Relaxed structures from a DFT study of the etch step (*O)2SiF2 + CHF3(g) → (*O)SiF3 + *OCHF2 (CHF3 breaking the Si-O back bond) on α-quartz SiO2(0001) with 9.7 F per nm²

They can include metastable forms, forms that only their symmetry keeps from distorting, and reference structures, such as a clean host or a free molecule. Many lattices were held, and may come from another functional. Learned potentials proposed many of the starting structures, and made any amorphous part.

A slab (1 C, 17 F, 15 H, 70 O and 35 Si atoms), relaxed in r2SCAN+rVV10 with the first 56 atoms held:
138
Lattice="12.8783 0 0 -6.4392 11.153 0 0 0 25" pbc="T T F"
O 4.898 0.035 6
H 0.004 0.703 6.009
O 0.299 1.628 6
H 8.283 2.296 6.009
O 8.578 3.221 6
H 3.683 3.89 6.009
O 3.978 4.815 6
H -0.916 5.483 6.009
O -0.621 6.408 6
H 7.363 7.076 6.009
O 7.658 8.001 6
H 2.764 8.669 6.009
O 3.058 9.595 6
H -1.836 10.263 6.009
H 6.634 0.006 6.192
H 2.035 1.599 6.192
H 10.314 3.192 6.192
H 5.714 4.786 6.192
H 1.115 6.379 6.192
H -3.484 7.972 6.192
H 4.794 9.565 6.192
O 7.541 0.274 6.441
O 2.942 1.867 6.441
O -1.658 3.46 6.441
O 6.621 5.053 6.441
O 2.022 6.647 6.441
O -2.578 8.24 6.441
O 5.701 9.833 6.441
Si 4.106 0.968 7.098
Si -0.493 2.562 7.098
Si 7.786 4.155 7.098
Si 3.187 5.748 7.098
Si -1.413 7.341 7.098
Si 6.866 8.935 7.098
Si 2.267 10.528 7.098
O 9.677 0.513 7.697
O 5.077 2.107 7.697
O 0.478 3.7 7.697
O 8.757 5.293 7.697
O 4.157 6.887 7.697
O -0.442 8.48 7.697
O -5.042 10.073 7.697
O -0.869 1.538 8.291
O 7.41 3.131 8.291
O 2.81 4.724 8.291
O -1.789 6.317 8.291
O 6.49 7.911 8.291
O 1.891 9.504 8.291
O -2.709 11.097 8.291
Si 10.744 0.739 8.89
Si 6.144 2.333 8.89
Si 1.545 3.926 8.89
Si -3.054 5.519 8.89
Si 5.225 7.113 8.89
Si 0.625 8.706 8.89
Si -3.974 10.299 8.89
O -3.416 8.889 9.436
O 6.579 0.908 9.507
O 10.334 4.107 9.468
O 5.728 5.697 9.463
O 1.125 7.296 9.482
O 4.827 10.487 9.498
O 2.018 2.535 9.579
O 10.047 1.582 10.083
O 5.459 3.177 10.087
O 0.807 4.77 10.058
O 9.158 6.374 10.096
O 4.505 7.937 10.073
O -0.11 9.525 10.075
O -4.647 11.135 10.106
Si 10.02 3.082 10.677
Si 5.406 4.675 10.671
Si 0.778 6.257 10.669
Si -3.73 7.888 10.66
Si 4.453 9.433 10.667
Si -0.184 11.011 10.698
Si 1.739 1.46 10.769
O 7.675 8.234 11.214
O 2.973 9.733 11.216
O 8.558 3.381 11.289
O 3.942 4.934 11.287
O -0.67 6.547 11.317
O 4.815 0.082 11.392
O 0.274 1.666 11.43
O -1.751 3.285 11.836
O 6.51 4.926 11.824
O 1.876 6.425 11.834
O 7.363 0.043 11.851
O -2.664 8.116 11.852
O 5.495 9.537 11.9
O 2.831 1.618 11.961
Si 7.842 4.264 12.44
Si 6.839 8.823 12.441
Si 2.264 10.534 12.427
Si -0.502 2.549 12.546
Si 3.171 5.721 12.47
Si -1.362 7.416 12.494
Si 4.162 0.958 12.597
O 9.643 0.568 12.971
O 8.831 5.413 12.988
O 5.207 2.116 13.06
O 4.092 6.876 13.11
O -0.335 8.511 13.099
O 0.493 3.655 13.166
O -5.213 9.945 13.293
O 6.525 7.636 13.485
O 2.008 9.5 13.638
O 7.464 3.33 13.69
O 2.824 4.692 13.654
O -1.779 6.469 13.728
O 11.831 1.653 13.774
O 3.864 0.056 13.904
Si 6.361 2.288 14.18
Si -3.079 5.694 14.247
Si 5.266 6.961 14.199
Si 0.854 8.545 14.194
Si 10.481 0.96 14.283
Si 1.629 3.845 14.292
F 7.109 0.921 14.415
F 1.419 7.099 14.453
C -5.684 10.121 14.579
F 5.676 5.54 14.726
H 6.141 9.874 14.713
F 2.238 2.479 14.769
F 0.952 0.246 14.923
F 10.288 4.358 14.904
F 4.375 10.823 15.117
F 9.652 1.879 15.235
F 9.022 6.522 15.322
F 4.796 7.824 15.42
F -2.344 9.143 15.398
F -4.966 9.34 15.424
Si -2.379 10.709 15.421
F 5.727 2.764 15.527
F 1.013 4.542 15.549
F 0.366 9.053 15.586
F 5.41 0.075 16.016
F 2.985 0.088 16.416

A slab (1 C, 17 F, 15 H, 70 O and 35 Si atoms), relaxed in r2SCAN+rVV10 with the first 56 atoms held:
138
Lattice="12.8783 0 0 -6.4392 11.153 0 0 0 25" pbc="T T F"
O 4.898 0.035 6
H 0.004 0.703 6.009
O 0.299 1.628 6
H 8.283 2.296 6.009
O 8.578 3.222 6
H 3.683 3.89 6.009
O 3.978 4.815 6
H -0.916 5.483 6.009
O -0.621 6.408 6
H 7.363 7.076 6.009
O 7.658 8.001 6
H 2.764 8.669 6.009
O 3.058 9.595 6
H -1.836 10.263 6.009
H 6.634 0.006 6.192
H 2.035 1.599 6.192
H 10.314 3.192 6.192
H 5.714 4.786 6.192
H 1.115 6.379 6.192
H -3.484 7.972 6.192
H 4.794 9.565 6.192
O 7.541 0.274 6.441
O 2.942 1.867 6.441
O -1.658 3.46 6.441
O 6.621 5.054 6.441
O 2.022 6.647 6.441
O -2.578 8.24 6.441
O 5.701 9.833 6.441
Si 4.106 0.968 7.098
Si -0.493 2.562 7.098
Si 7.786 4.155 7.098
Si 3.186 5.748 7.098
Si -1.413 7.342 7.098
Si 6.866 8.935 7.098
Si 2.267 10.528 7.098
O 9.677 0.514 7.697
O 5.077 2.107 7.697
O 0.478 3.7 7.697
O 8.757 5.293 7.697
O 4.157 6.887 7.697
O -0.442 8.48 7.697
O -5.042 10.073 7.697
O -0.869 1.538 8.291
O 7.41 3.131 8.291
O 2.81 4.724 8.291
O -1.789 6.317 8.291
O 6.49 7.911 8.291
O 1.891 9.504 8.291
O -2.709 11.097 8.291
Si 10.744 0.739 8.89
Si 6.144 2.333 8.89
Si 1.545 3.926 8.89
Si -3.054 5.519 8.89
Si 5.224 7.113 8.89
Si 0.625 8.706 8.89
Si -3.974 10.299 8.89
O 5.723 5.688 9.434
O 6.601 0.918 9.518
O 10.299 4.102 9.486
O 1.114 7.292 9.491
O -3.426 8.893 9.455
O 4.81 10.476 9.477
O 2.05 2.535 9.555
O 10.041 1.577 10.087
O 5.468 3.178 10.094
O 0.814 4.759 10.066
O 9.156 6.381 10.095
O 4.501 7.927 10.076
O -0.08 9.535 10.087
O -4.654 11.134 10.097
Si 1.756 1.462 10.738
Si 9.998 3.073 10.695
Si 5.428 4.686 10.662
Si 0.786 6.246 10.678
Si -3.727 7.888 10.681
Si 4.457 9.429 10.658
Si -0.134 11.019 10.714
O 2.986 9.715 11.241
O 3.973 4.943 11.302
O -0.663 6.508 11.332
O 7.707 8.24 11.295
O 4.855 0.08 11.394
O 0.293 1.702 11.38
O 8.559 3.345 11.373
O -1.751 3.276 11.83
O 6.558 4.979 11.774
O 1.882 6.407 11.848
O 5.529 9.566 11.846
O 7.412 0.058 11.875
O 2.835 1.595 11.941
O -2.639 8.099 11.856
Si -0.462 2.587 12.498
Si 7.833 4.287 12.475
Si 3.192 5.726 12.48
Si -1.347 7.387 12.502
Si 6.832 8.871 12.48
Si 2.308 10.528 12.461
Si 4.166 0.941 12.579
O 9.745 0.504 13.014
O 8.845 5.399 13.04
O 5.162 2.118 13.073
O 0.507 3.737 13.083
O 4.077 6.899 13.127
O -0.317 8.491 13.084
O -5.237 10.048 13.292
O 6.481 7.711 13.532
O 7.307 3.448 13.732
O 2.857 4.681 13.664
O -1.78 6.456 13.75
O 2.007 9.51 13.675
O -0.923 1.664 13.751
O 3.869 0.016 13.875
Si 10.453 1.293 14.213
Si 6.271 2.355 14.221
Si 1.621 3.851 14.238
Si 5.229 7.022 14.24
Si 0.835 8.569 14.211
Si -3.217 5.983 14.297
F 9.689 2.647 14.431
F 7.083 1.03 14.498
F 1.397 7.134 14.535
F 5.792 10.233 14.546
C -5.721 10.392 14.525
F 2.125 2.413 14.648
H 0.963 0.267 14.783
F 5.671 5.605 14.758
F -4.027 7.185 14.889
Si -2.479 10.799 15.435
F 5.573 2.814 15.542
F 1.017 4.498 15.525
F 9.883 4.97 15.464
F 4.694 7.829 15.467
F -5.255 9.547 15.467
F 10.401 0.54 15.578
F 0.266 9.133 15.553
F -2.494 9.244 15.578
F 5.261 0.193 16.104
F 2.781 0.285 16.241
